Relaxed point defects in CaLu2S4 (Pnma)

Each is one defect in a periodic cell, named by the atoms that it adds and removes. Nearby atoms may have rearranged, and its site needn't be the most stable one. Unless it was free, the lattice is the bulk crystal's, which may come from another functional.

S in place of one Ca atom (Ca11Lu24S49, charge -4), relaxed in r2SCAN:
84
Lattice="0 -11.4713 0 -12.7554 0 0 0 0 -12.9504" pbc="T T T"
S -3.327 -6.676 -12.664
S -3.324 -2.881 -12.666
S -3.213 -10.517 -12.51
Ca -11.059 -6.731 -11.897
Lu -5.007 -4.775 -11.913
Ca -11.062 -2.826 -11.898
Lu -4.963 -8.623 -11.841
Lu -4.964 -0.936 -11.842
S -0.456 -8.447 -11.572
S -0.457 -1.113 -11.571
S -0.388 -4.779 -11.455
S -6.796 -10.516 -11.425
S -6.758 -6.684 -11.435
S -6.762 -2.873 -11.431
Lu -1.884 -6.69 -10.392
Lu -1.885 -2.869 -10.389
Lu -1.399 -10.516 -10.251
S -9.815 -8.222 -9.952
S -9.817 -1.336 -9.953
S -9.923 -4.779 -9.857
S -11.528 -10.513 -9.709
S -3.525 -8.621 -9.561
S -3.633 -4.781 -9.607
S -3.527 -0.939 -9.562
Lu -8.685 -10.515 -9.376
Lu -8.142 -6.632 -9.026
Lu -8.143 -2.926 -9.023
S -6.781 -8.652 -8.072
S -0.456 -6.674 -8.058
S -0.45 -2.89 -8.056
S -6.777 -0.91 -8.067
S -6.64 -4.781 -7.916
Lu -11.483 -8.72 -7.8
Lu -11.486 -0.836 -7.803
Ca -4.664 -10.516 -7.62
S -0.794 -10.516 -7.598
Ca -4.662 -6.763 -7.579
Lu -11.337 -4.785 -7.603
Ca -4.664 -2.799 -7.579
S -9.677 -10.517 -6.882
S -9.68 -6.696 -6.83
S -9.689 -2.865 -6.83
S -3.075 -4.78 -6.164
S -3.087 -8.609 -6.039
S -3.092 -0.952 -6.041
Ca -8.079 -8.618 -5.507
Lu -1.336 -6.705 -5.459
Lu -1.339 -2.855 -5.459
Ca -8.081 -0.948 -5.506
Ca -8.094 -4.779 -5.404
Lu -1.271 -10.521 -5.082
S -5.998 -10.517 -4.971
S -12.26 -8.541 -5.002
S -6 -6.69 -4.953
S -12.316 -4.777 -4.971
S -5.998 -2.871 -4.952
S -12.254 -1.024 -5.005
Lu -4.555 -8.597 -3.853
Lu -4.5 -4.78 -3.897
Lu -4.553 -0.964 -3.853
S -9.126 -10.516 -3.417
S -9.12 -6.682 -3.414
S -9.121 -2.876 -3.412
S -2.768 -6.681 -3.122
S -2.768 -2.882 -3.122
S -2.948 -10.516 -2.979
Lu -10.848 -4.78 -2.651
Lu -10.865 -8.613 -2.646
Lu -10.868 -0.945 -2.646
S -12.502 -10.512 -1.894
S -12.352 -6.678 -1.607
S -5.942 -4.781 -1.583
S -12.351 -2.883 -1.606
S -5.935 -8.624 -1.511
S -5.934 -0.934 -1.511
Ca -1.692 -8.602 -1.087
Lu -7.738 -6.715 -1.076
Ca -1.658 -4.78 -1.108
Lu -7.736 -2.843 -1.073
Ca -1.688 -0.958 -1.086
Lu -7.805 -10.515 -1.027
S -9.447 -8.58 -0.409
S -9.438 -4.777 -0.371
S -9.447 -0.98 -0.411

S in place of one Ca atom (Ca11Lu24S49, charge +1, atomic moments summing to 0.7 μB), loosely relaxed in r2SCAN:
84
Lattice="0 -11.4713 0 -12.7554 0 0 0 0 -12.9504" pbc="T T T"
S -3.274 -10.533 -12.594
S -3.234 -6.716 -12.559
S -3.303 -2.909 -12.583
S -11.681 -10.081 -12.349
Lu -5 -8.619 -11.858
Lu -5.039 -4.793 -11.892
Lu -5.029 -0.967 -11.891
Ca -10.962 -6.656 -11.849
Ca -11.046 -2.793 -11.839
S -0.346 -8.791 -11.644
S -6.79 -10.518 -11.413
S -6.804 -6.707 -11.422
S -0.384 -4.829 -11.381
S -6.804 -2.881 -11.402
S -0.463 -1.044 -11.437
Lu -1.907 -10.666 -10.283
Lu -1.875 -2.906 -10.305
Lu -1.948 -6.58 -10.233
S -10.025 -8.544 -9.848
S -9.984 -4.777 -9.842
S -10.009 -1.018 -9.819
S -3.51 -8.634 -9.581
S -3.635 -1.007 -9.552
S -3.641 -4.797 -9.541
Lu -8.345 -10.53 -9.174
Lu -8.264 -6.693 -9.08
Lu -8.274 -2.86 -9.066
S -6.772 -8.627 -8.061
S -0.417 -10.513 -8.028
S -0.416 -6.716 -8.019
S -6.77 -4.786 -7.995
S -0.429 -2.871 -7.985
S -6.794 -0.939 -8.018
Ca -4.737 -10.529 -7.553
Lu -11.357 -8.611 -7.538
Ca -4.74 -6.708 -7.522
Lu -11.377 -4.779 -7.527
Ca -4.738 -2.861 -7.522
Lu -11.369 -0.963 -7.544
S -9.664 -10.517 -6.821
S -9.668 -6.695 -6.792
S -9.676 -2.879 -6.774
S -3.083 -8.608 -6.138
S -3.074 -4.777 -6.131
S -3.072 -0.966 -6.132
Lu -1.359 -10.522 -5.457
Ca -8.023 -8.616 -5.437
Lu -1.36 -6.694 -5.42
Ca -8.042 -4.779 -5.405
Lu -1.337 -2.869 -5.389
Ca -8.037 -0.95 -5.411
S -5.969 -10.52 -4.918
S -12.333 -8.62 -4.893
S -5.978 -6.698 -4.922
S -12.317 -4.798 -4.922
S -5.978 -2.865 -4.923
S -12.32 -0.926 -4.871
Lu -4.501 -8.605 -3.868
Lu -4.491 -4.773 -3.864
Lu -4.483 -0.967 -3.859
S -9.163 -10.502 -3.374
S -9.104 -6.65 -3.397
S -9.116 -2.885 -3.379
S -2.701 -10.528 -3.095
S -2.765 -6.682 -3.105
S -2.758 -2.878 -3.083
Lu -10.78 -8.493 -2.669
Lu -10.871 -4.775 -2.597
Lu -10.771 -1.035 -2.611
S -5.895 -8.614 -1.518
S -12.339 -6.712 -1.502
S -5.899 -4.756 -1.524
S -12.343 -2.857 -1.529
S -5.911 -0.941 -1.531
S -12.355 -10.45 -1.348
Ca -1.826 -8.553 -1.229
Lu -7.666 -6.665 -1.084
Ca -1.656 -4.79 -1.063
Ca -1.759 -1.039 -1.063
Lu -7.746 -10.52 -1.04
Lu -7.723 -2.838 -1.042
S -9.399 -8.546 -0.389
S -9.423 -4.767 -0.344
S -9.443 -0.943 -0.349

S in place of one Ca atom (Ca11Lu24S49, charge -1, atomic moments summing to 0.7 μB), loosely relaxed in r2SCAN:
84
Lattice="0 -11.4713 0 -12.7554 0 0 0 0 -12.9504" pbc="T T T"
S -3.225 -10.526 -12.591
S -3.222 -6.723 -12.601
S -3.29 -2.9 -12.627
Lu -4.965 -8.621 -11.897
Ca -10.976 -6.686 -11.899
Lu -5.013 -4.795 -11.928
Ca -11.046 -2.797 -11.883
Lu -4.981 -0.965 -11.904
S -0.428 -8.504 -11.645
S -0.475 -1.12 -11.511
S -6.751 -10.523 -11.391
S -6.771 -6.706 -11.415
S -0.38 -4.819 -11.394
S -6.774 -2.881 -11.415
S -12.054 -10.153 -11.158
Lu -1.774 -10.578 -10.3
Lu -1.915 -6.644 -10.268
Lu -1.896 -2.911 -10.333
S -9.967 -4.768 -9.866
S -9.977 -8.496 -9.804
S -10.001 -0.997 -9.826
S -3.559 -8.635 -9.568
S -3.647 -4.806 -9.57
S -3.586 -0.973 -9.568
Lu -8.323 -10.509 -9.162
Lu -8.237 -6.664 -9.075
Lu -8.258 -2.853 -9.093
S -6.784 -8.614 -8.026
S -0.421 -6.71 -8.026
S -6.762 -4.767 -7.987
S -0.434 -2.875 -8.02
S -6.789 -0.935 -8.024
S -0.463 -10.518 -7.908
Ca -4.698 -10.519 -7.584
Ca -4.719 -6.717 -7.552
Lu -11.376 -4.777 -7.559
Ca -4.714 -2.846 -7.56
Lu -11.372 -8.608 -7.524
Lu -11.385 -0.961 -7.545
S -9.667 -10.518 -6.824
S -9.667 -6.673 -6.799
S -9.67 -2.882 -6.809
S -3.079 -4.782 -6.156
S -3.068 -8.617 -6.126
S -3.068 -0.951 -6.123
Ca -8.057 -8.609 -5.393
Lu -1.358 -6.696 -5.426
Ca -8.057 -4.779 -5.378
Lu -1.349 -2.869 -5.424
Ca -8.058 -0.957 -5.393
Lu -1.321 -10.522 -5.331
S -5.977 -10.52 -4.966
S -12.318 -4.787 -4.959
S -12.301 -8.57 -4.94
S -5.977 -6.69 -4.947
S -5.974 -2.873 -4.946
S -12.295 -0.991 -4.945
Lu -4.519 -8.607 -3.876
Lu -4.483 -4.779 -3.871
Lu -4.51 -0.964 -3.865
S -9.108 -10.517 -3.37
S -9.121 -6.69 -3.4
S -9.121 -2.876 -3.404
S -2.83 -10.524 -3.094
S -2.763 -6.693 -3.117
S -2.757 -2.876 -3.11
Lu -10.843 -8.625 -2.57
Lu -10.844 -4.781 -2.631
Lu -10.845 -0.943 -2.574
S -12.424 -10.519 -1.728
S -12.338 -6.682 -1.561
S -5.901 -4.792 -1.554
S -12.336 -2.886 -1.556
S -5.91 -8.631 -1.535
S -5.915 -0.935 -1.535
Ca -1.694 -8.631 -1.273
Lu -7.714 -6.714 -1.091
Ca -1.632 -4.79 -1.073
Lu -7.716 -2.852 -1.091
Ca -1.66 -0.97 -1.135
Lu -7.784 -10.518 -0.993
S -9.417 -4.774 -0.361
S -9.408 -0.995 -0.354
S -9.409 -8.565 -0.347

S in place of one Ca atom (Ca11Lu24S49, charge -3, atomic moments summing to 0.7 μB), relaxed in r2SCAN:
84
Lattice="0 -11.4713 0 -12.7554 0 0 0 0 -12.9504" pbc="T T T"
S -3.326 -6.67 -12.67
S -3.323 -2.888 -12.672
S -3.251 -10.517 -12.574
Lu -4.977 -8.61 -11.888
Ca -11.058 -6.783 -11.882
Lu -5.015 -4.777 -11.917
Ca -11.06 -2.775 -11.884
Lu -4.977 -0.951 -11.889
S -0.478 -8.48 -11.578
S -0.478 -1.079 -11.576
S -0.371 -4.779 -11.454
S -6.767 -10.517 -11.435
S -6.778 -6.687 -11.447
S -6.78 -2.871 -11.444
Lu -1.874 -6.688 -10.406
Lu -1.876 -2.871 -10.404
Lu -1.634 -10.515 -10.328
S -9.794 -8.439 -9.934
S -9.944 -4.78 -9.871
S -9.797 -1.122 -9.935
S -3.565 -8.607 -9.584
S -3.628 -4.78 -9.611
S -3.567 -0.953 -9.584
S -11.888 -10.512 -9.495
Lu -8.313 -10.517 -9.2
Lu -8.192 -6.664 -9.07
Lu -8.193 -2.897 -9.07
S -0.442 -6.689 -8.065
S -0.441 -2.873 -8.064
S -6.738 -8.632 -8.03
S -6.685 -4.78 -7.973
S -6.738 -0.929 -8.029
Lu -11.44 -8.683 -7.707
Lu -11.443 -0.875 -7.709
Ca -4.603 -10.515 -7.583
S -0.827 -10.52 -7.633
Ca -4.655 -6.732 -7.585
Lu -11.367 -4.781 -7.593
Ca -4.658 -2.829 -7.582
S -9.66 -10.516 -6.862
S -9.678 -6.695 -6.851
S -9.68 -2.867 -6.851
S -3.064 -4.78 -6.165
S -3.056 -8.617 -6.044
S -3.06 -0.943 -6.046
Ca -8.072 -8.608 -5.458
Lu -1.331 -6.699 -5.455
Lu -1.333 -2.859 -5.456
Ca -8.073 -0.955 -5.458
Ca -8.071 -4.78 -5.422
S -5.988 -10.516 -4.978
Lu -1.238 -10.519 -5.042
S -12.238 -8.531 -5.008
S -5.983 -6.687 -4.964
S -12.305 -4.777 -4.977
S -5.982 -2.873 -4.964
S -12.235 -1.032 -5.008
Lu -4.542 -8.595 -3.859
Lu -4.494 -4.78 -3.889
Lu -4.541 -0.964 -3.858
S -9.117 -10.515 -3.415
S -9.122 -6.678 -3.43
S -9.121 -2.881 -3.43
S -2.758 -6.681 -3.128
S -2.759 -2.881 -3.128
S -2.941 -10.515 -2.99
Lu -10.854 -8.607 -2.643
Lu -10.846 -4.779 -2.646
Lu -10.855 -0.952 -2.643
S -12.519 -10.514 -1.963
S -12.344 -6.681 -1.602
S -5.948 -4.781 -1.585
S -12.344 -2.878 -1.602
S -5.95 -8.615 -1.536
S -5.95 -0.943 -1.535
Ca -1.685 -8.592 -1.106
Lu -7.753 -6.706 -1.091
Ca -1.649 -4.781 -1.106
Lu -7.752 -2.853 -1.088
Ca -1.683 -0.967 -1.104
Lu -7.806 -10.515 -1.034
S -9.447 -8.582 -0.41
S -9.451 -4.779 -0.365
S -9.447 -0.976 -0.411

S in place of one Lu atom (Ca12Lu23S49, charge +1), loosely relaxed in r2SCAN:
84
Lattice="0 -11.4713 0 -12.7554 0 0 0 0 -12.9504" pbc="T T T"
S -3.267 -10.539 -12.612
S -3.318 -6.719 -12.624
S -3.292 -2.869 -12.618
Ca -11.143 -2.946 -12.005
Lu -5.057 -8.655 -11.894
Ca -11.094 -6.715 -11.875
Lu -5.017 -4.792 -11.9
Lu -5.04 -0.938 -11.914
Ca -11.029 -10.471 -11.832
S -6.806 -10.546 -11.445
S -0.409 -8.619 -11.406
S -6.814 -6.697 -11.415
S -0.417 -4.801 -11.434
S -6.812 -2.873 -11.403
S -0.31 -0.981 -11.328
Lu -1.906 -6.714 -10.363
Lu -1.889 -2.883 -10.359
Lu -1.887 -10.531 -10.334
S -10.021 -4.742 -9.873
S -10.019 -8.616 -9.816
S -9.872 -0.721 -9.706
S -3.631 -8.622 -9.577
S -3.613 -4.797 -9.58
S -3.661 -0.981 -9.563
Lu -8.285 -6.759 -9.104
Lu -8.29 -2.934 -9.132
S -8.418 -10.713 -8.731
S -0.439 -10.515 -8.008
S -6.867 -8.67 -7.968
S -0.468 -6.65 -8.019
S -6.782 -4.754 -8.038
S -0.46 -2.882 -8.002
S -7.022 -0.734 -8.048
Ca -4.715 -10.472 -7.592
Lu -11.462 -8.531 -7.622
Ca -4.716 -6.714 -7.578
Ca -4.568 -2.951 -7.582
Lu -11.391 -4.775 -7.53
Lu -11.486 -0.999 -7.524
S -9.559 -10.509 -6.921
S -9.695 -6.686 -6.821
S -9.676 -2.842 -6.833
S -3.07 -0.955 -6.152
S -3.073 -8.598 -6.144
S -3.061 -4.799 -6.129
Lu -1.366 -10.506 -5.421
Lu -1.342 -6.705 -5.391
Ca -8.053 -4.778 -5.408
Lu -1.367 -2.872 -5.377
Ca -8.01 -8.557 -5.346
Ca -8.048 -0.984 -5.253
S -5.97 -10.52 -4.955
S -12.269 -8.63 -4.989
S -5.962 -6.678 -4.966
S -5.96 -2.851 -5.045
S -12.293 -0.941 -4.964
S -12.315 -4.776 -4.944
Lu -4.489 -8.604 -3.864
Lu -4.504 -4.774 -3.863
Lu -4.487 -0.952 -3.878
S -9.156 -10.524 -3.42
S -9.133 -6.7 -3.385
S -9.135 -2.879 -3.373
S -2.757 -10.52 -3.108
S -2.771 -6.687 -3.104
S -2.778 -2.867 -3.095
Lu -10.874 -8.611 -2.616
Lu -10.869 -4.805 -2.631
Lu -10.866 -0.954 -2.599
S -5.942 -8.615 -1.564
S -12.362 -6.705 -1.553
S -12.378 -2.881 -1.591
S -5.958 -0.983 -1.577
S -12.346 -10.525 -1.524
S -5.953 -4.773 -1.547
Ca -1.675 -8.618 -1.085
Lu -7.725 -6.709 -1.066
Ca -1.696 -4.802 -1.098
Ca -1.665 -0.959 -1.078
Lu -7.708 -10.527 -1.016
Lu -7.748 -2.872 -1.047
S -9.452 -8.607 -0.352
S -9.46 -4.804 -0.351
S -9.478 -0.972 -0.307

S in place of one Lu atom (Ca12Lu23S49, charge -1), relaxed in r2SCAN:
84
Lattice="0 -11.4713 0 -12.7554 0 0 0 0 -12.9504" pbc="T T T"
S -3.271 -10.523 -12.593
S -3.313 -6.707 -12.627
S -3.312 -2.865 -12.625
Ca -10.97 -10.521 -11.945
Ca -11.067 -6.715 -11.91
Lu -5.034 -4.784 -11.902
Ca -11.068 -2.855 -11.908
Lu -4.984 -8.638 -11.764
Lu -4.983 -0.934 -11.765
S -0.381 -8.604 -11.43
S -6.803 -6.718 -11.412
S -0.386 -4.784 -11.437
S -6.803 -2.855 -11.411
S -0.383 -0.967 -11.428
S -6.463 -10.521 -10.847
Lu -1.863 -6.686 -10.362
Lu -1.865 -2.885 -10.362
Lu -1.819 -10.52 -10.343
S -9.996 -8.607 -9.85
S -9.996 -4.787 -9.86
S -9.994 -0.961 -9.847
S -3.617 -4.786 -9.59
S -3.537 -8.582 -9.532
S -3.535 -0.988 -9.532
Lu -8.282 -6.706 -9.082
Lu -8.283 -2.865 -9.083
Lu -8.293 -10.517 -9.025
S -0.443 -10.522 -8.018
S -0.45 -6.689 -8.024
S -6.796 -4.785 -8.003
S -0.455 -2.881 -8.026
S -6.831 -8.563 -7.901
S -6.836 -1.006 -7.903
Ca -4.795 -10.521 -7.735
Ca -4.73 -6.691 -7.563
Lu -11.409 -4.781 -7.554
Ca -4.732 -2.875 -7.563
Lu -11.413 -8.608 -7.541
Lu -11.415 -0.965 -7.54
S -9.737 -10.524 -6.827
S -9.709 -6.686 -6.81
S -9.704 -2.882 -6.809
S -3.093 -8.619 -6.191
S -3.089 -0.95 -6.189
S -3.109 -4.783 -6.138
Lu -1.351 -10.517 -5.436
Lu -1.376 -6.7 -5.428
Ca -8.069 -4.787 -5.378
Lu -1.372 -2.869 -5.429
Ca -8.124 -8.632 -5.333
Ca -8.12 -0.942 -5.331
S -12.357 -8.589 -4.95
S -6.001 -10.519 -4.932
S -5.998 -6.704 -4.905
S -12.346 -4.787 -4.947
S -5.997 -2.87 -4.906
S -12.36 -0.975 -4.949
Lu -4.465 -8.625 -3.964
Lu -4.469 -0.947 -3.965
Lu -4.52 -4.786 -3.85
S -9.393 -10.525 -3.606
S -9.144 -6.689 -3.383
S -9.143 -2.883 -3.382
S -2.762 -10.524 -3.131
S -2.795 -6.711 -3.107
S -2.796 -2.86 -3.108
Lu -10.836 -8.651 -2.594
Lu -10.891 -4.787 -2.62
Lu -10.838 -0.925 -2.591
S -12.383 -6.687 -1.568
S -12.383 -2.89 -1.567
S -12.381 -10.522 -1.525
S -5.826 -8.775 -1.485
S -5.974 -4.782 -1.53
S -5.826 -0.799 -1.487
S -7.001 -10.522 -1.342
Ca -1.667 -8.611 -1.1
Ca -1.672 -4.787 -1.098
Ca -1.665 -0.964 -1.099
Lu -7.81 -6.75 -1.044
Lu -7.811 -2.816 -1.042
S -9.443 -4.784 -0.35
S -9.464 -8.572 -0.347
S -9.464 -0.998 -0.344

S in place of one Lu atom (Ca12Lu23S49, charge -3), loosely relaxed in r2SCAN:
84
Lattice="0 -11.4713 0 -12.7554 0 0 0 0 -12.9504" pbc="T T T"
S -3.282 -10.494 -12.661
S -3.268 -6.667 -12.61
S -3.246 -2.914 -12.57
Lu -5.05 -8.604 -11.973
Lu -5.083 -0.896 -11.984
Ca -11.024 -10.504 -11.938
Ca -11.063 -6.692 -11.922
Lu -5.032 -4.782 -11.938
Ca -11.122 -2.894 -11.905
S -0.406 -8.597 -11.427
S -6.813 -6.687 -11.377
S -0.393 -4.79 -11.406
S -6.784 -2.865 -11.365
S -0.417 -0.954 -11.425
S -6.419 -10.455 -10.793
Lu -1.895 -10.516 -10.383
Lu -1.882 -6.688 -10.35
Lu -1.879 -2.868 -10.339
S -10.007 -8.588 -9.826
S -10.002 -4.771 -9.836
S -10.008 -0.943 -9.814
S -3.586 -8.567 -9.592
S -3.632 -4.781 -9.578
S -3.61 -0.975 -9.608
Lu -8.287 -6.688 -9.076
Lu -8.291 -2.845 -9.075
Lu -8.288 -10.501 -9.032
S -0.437 -10.496 -8.056
S -0.442 -6.672 -8.02
S -6.81 -4.768 -7.998
S -0.419 -2.873 -8.024
S -6.859 -8.541 -7.871
S -6.852 -0.984 -7.89
Ca -4.811 -10.488 -7.802
Ca -4.735 -6.686 -7.573
Ca -4.737 -2.858 -7.616
Lu -11.413 -8.589 -7.524
Lu -11.396 -4.78 -7.524
Lu -11.411 -0.936 -7.521
S -9.729 -10.496 -6.795
S -9.7 -6.678 -6.785
S -9.705 -2.86 -6.786
S -3.043 -0.942 -6.279
S -3.125 -8.583 -6.168
S -3.121 -4.765 -6.149
Lu -1.373 -10.472 -5.476
Lu -1.402 -6.683 -5.432
Ca -8.063 -4.761 -5.356
Lu -1.367 -2.866 -5.446
Ca -8.112 -8.614 -5.279
Ca -8.118 -0.915 -5.291
S -5.98 -2.851 -4.978
S -12.375 -0.945 -4.95
S -5.997 -10.504 -4.949
S -12.363 -8.57 -4.947
S -5.994 -6.661 -4.941
S -12.338 -4.774 -4.947
Lu -4.425 -0.907 -4.073
Lu -4.544 -8.58 -3.82
Lu -4.541 -4.759 -3.827
S -9.317 -10.504 -3.5
S -9.158 -6.673 -3.374
S -9.13 -2.839 -3.356
S -2.752 -10.495 -3.173
S -2.757 -2.863 -3.16
S -2.771 -6.661 -3.123
Lu -10.864 -4.758 -2.571
Lu -10.854 -0.902 -2.557
Lu -10.825 -8.638 -2.544
S -12.387 -6.664 -1.566
S -12.423 -2.883 -1.591
S -5.279 -1.448 -1.638
S -12.426 -10.499 -1.538
S -5.813 -8.466 -1.547
S -6.018 -4.776 -1.531
Ca -1.689 -8.577 -1.116
Ca -1.673 -4.776 -1.095
Ca -1.74 -0.964 -1.122
Lu -7.75 -6.793 -1.046
Lu -7.739 -2.674 -1.003
S -6.828 -0.215 -1.016
S -9.507 -8.558 -0.302
S -9.436 -4.754 -0.338
S -9.696 -1.041 -0.259

S in place of one Lu atom (Ca12Lu23S49, charge -2, atomic moments summing to 0.7 μB), loosely relaxed in r2SCAN:
84
Lattice="0 -11.4713 0 -12.7554 0 0 0 0 -12.9504" pbc="T T T"
S -3.282 -10.509 -12.655
S -3.271 -6.659 -12.609
S -3.269 -2.881 -12.587
Ca -11.016 -10.492 -11.922
Lu -5.019 -8.6 -11.923
Ca -11.067 -6.707 -11.914
Lu -5.022 -4.772 -11.917
Ca -11.106 -2.882 -11.869
Lu -5.091 -0.881 -11.946
S -0.404 -8.598 -11.432
S -6.804 -6.684 -11.388
S -0.385 -4.78 -11.414
S -6.809 -2.847 -11.397
S -0.4 -0.948 -11.422
S -6.42 -10.439 -10.779
Lu -1.885 -10.51 -10.374
Lu -1.871 -6.682 -10.347
Lu -1.882 -2.864 -10.349
S -10.006 -8.588 -9.828
S -10.005 -4.77 -9.844
S -9.999 -0.941 -9.835
S -3.569 -8.56 -9.576
S -3.624 -4.774 -9.578
S -3.608 -0.97 -9.613
Lu -8.284 -6.687 -9.08
Lu -8.291 -2.849 -9.073
Lu -8.288 -10.495 -9.018
S -0.44 -10.499 -8.049
S -0.444 -6.672 -8.017
S -6.804 -4.767 -8.004
S -0.431 -2.87 -8.026
S -6.855 -8.536 -7.87
S -6.847 -0.988 -7.899
Ca -4.806 -10.485 -7.78
Ca -4.734 -6.685 -7.567
Ca -4.734 -2.86 -7.614
Lu -11.416 -8.59 -7.524
Lu -11.401 -4.776 -7.529
Lu -11.412 -0.941 -7.535
S -9.738 -10.502 -6.796
S -9.704 -6.675 -6.793
S -9.706 -2.861 -6.793
S -3.046 -0.942 -6.28
S -3.124 -8.587 -6.157
S -3.114 -4.769 -6.151
Lu -1.372 -10.473 -5.471
Lu -1.394 -6.686 -5.427
Ca -8.063 -4.771 -5.37
Lu -1.37 -2.871 -5.449
Ca -8.115 -8.616 -5.292
Ca -8.111 -0.918 -5.313
S -5.981 -2.862 -4.972
S -12.377 -0.951 -4.957
S -5.994 -10.513 -4.939
S -12.364 -8.575 -4.94
S -5.993 -6.673 -4.926
S -12.342 -4.77 -4.942
Lu -4.425 -0.928 -4.089
Lu -4.533 -8.597 -3.828
Lu -4.522 -4.772 -3.848
S -9.314 -10.508 -3.506
S -9.15 -6.676 -3.374
S -9.132 -2.852 -3.367
S -2.762 -10.522 -3.159
S -2.773 -6.673 -3.116
S -2.774 -2.846 -3.142
Lu -10.876 -4.774 -2.601
Lu -10.865 -0.896 -2.619
Lu -10.821 -8.633 -2.55
S -12.385 -6.662 -1.564
S -12.382 -2.869 -1.568
S -5.462 -1.385 -1.622
S -12.402 -10.505 -1.533
S -5.829 -8.544 -1.516
S -5.992 -4.781 -1.535
Ca -1.686 -8.581 -1.113
Ca -1.671 -4.766 -1.089
Ca -1.696 -0.96 -1.107
Lu -7.755 -6.803 -1.046
Lu -7.801 -2.799 -1.011
S -6.884 -0.04 -1.028
S -9.491 -8.573 -0.305
S -9.447 -4.771 -0.345
S -9.595 -1.032 -0.315

Ca in place of one S atom (Ca13Lu24S47, charge +2), loosely relaxed in r2SCAN:
84
Lattice="0 -11.4713 0 -12.7554 0 0 0 0 -12.9504" pbc="T T T"
S -3.219 -6.72 -12.582
S -3.22 -2.84 -12.582
S -3.134 -10.515 -12.505
Ca -10.936 -10.518 -11.921
Lu -4.956 -8.601 -11.85
Ca -10.993 -6.641 -11.91
Lu -4.983 -4.779 -11.894
Ca -10.993 -2.917 -11.905
Lu -4.953 -0.957 -11.846
S -6.758 -10.518 -11.435
S -6.761 -6.685 -11.423
S -0.376 -4.78 -11.391
S -6.759 -2.871 -11.424
S -0.157 -8.589 -10.938
S -0.154 -0.969 -10.921
Lu -1.889 -6.644 -10.28
Lu -1.887 -2.915 -10.282
Lu -1.872 -10.514 -10.172
S -9.675 -8.6 -10.158
S -9.683 -0.968 -10.15
S -10.003 -4.788 -9.832
S -3.65 -4.78 -9.551
S -3.599 -8.6 -9.515
S -3.595 -0.958 -9.513
Lu -8.211 -10.522 -9.086
Lu -8.221 -6.677 -9.091
Lu -8.224 -2.892 -9.097
Lu -11.603 -8.48 -8.455
Lu -11.588 -1.087 -8.419
S -6.776 -8.614 -7.984
S -0.556 -2.97 -7.953
S -6.777 -0.959 -7.98
S -0.553 -6.588 -7.95
S -6.803 -4.78 -7.944
S -0.385 -10.515 -7.802
Ca -4.731 -10.519 -7.515
Ca -4.708 -6.686 -7.538
Lu -11.401 -4.776 -7.472
Ca -4.699 -2.875 -7.534
S -9.86 -6.9 -6.948
S -9.836 -2.681 -6.944
S -3.119 -8.595 -6.106
S -3.104 -4.784 -6.098
S -3.11 -0.962 -6.1
Ca -10.923 -10.487 -5.772
Ca -7.974 -8.503 -5.434
Lu -1.392 -6.686 -5.363
Ca -8.131 -4.782 -5.403
Lu -1.386 -2.881 -5.363
Ca -7.986 -1.049 -5.429
Lu -1.553 -10.51 -5.255
S -6.029 -10.512 -4.889
S -6.004 -6.66 -4.915
S -12.319 -4.787 -4.895
S -6.012 -2.901 -4.92
S -12.499 -8.622 -4.688
S -12.48 -0.932 -4.73
Lu -4.542 -8.58 -3.841
Lu -4.494 -4.775 -3.837
Lu -4.552 -0.983 -3.843
S -9.264 -10.508 -3.594
S -9.163 -6.689 -3.41
S -9.163 -2.87 -3.411
S -2.789 -6.689 -3.063
S -2.783 -2.863 -3.064
S -2.879 -10.522 -2.995
Lu -10.867 -4.781 -2.599
Lu -10.902 -0.996 -2.554
Lu -10.9 -8.555 -2.539
S -5.87 -8.604 -1.507
S -5.884 -4.78 -1.522
S -12.352 -2.871 -1.456
S -5.871 -0.954 -1.501
S -12.343 -10.517 -1.391
S -12.355 -6.683 -1.449
Ca -1.7 -8.604 -1.177
Ca -1.698 -0.958 -1.162
Lu -7.641 -10.514 -1.08
Lu -7.67 -6.691 -1.103
Ca -1.672 -4.778 -1.051
Lu -7.671 -2.869 -1.102
S -9.37 -8.621 -0.424
S -9.388 -4.778 -0.362
S -9.373 -0.936 -0.431
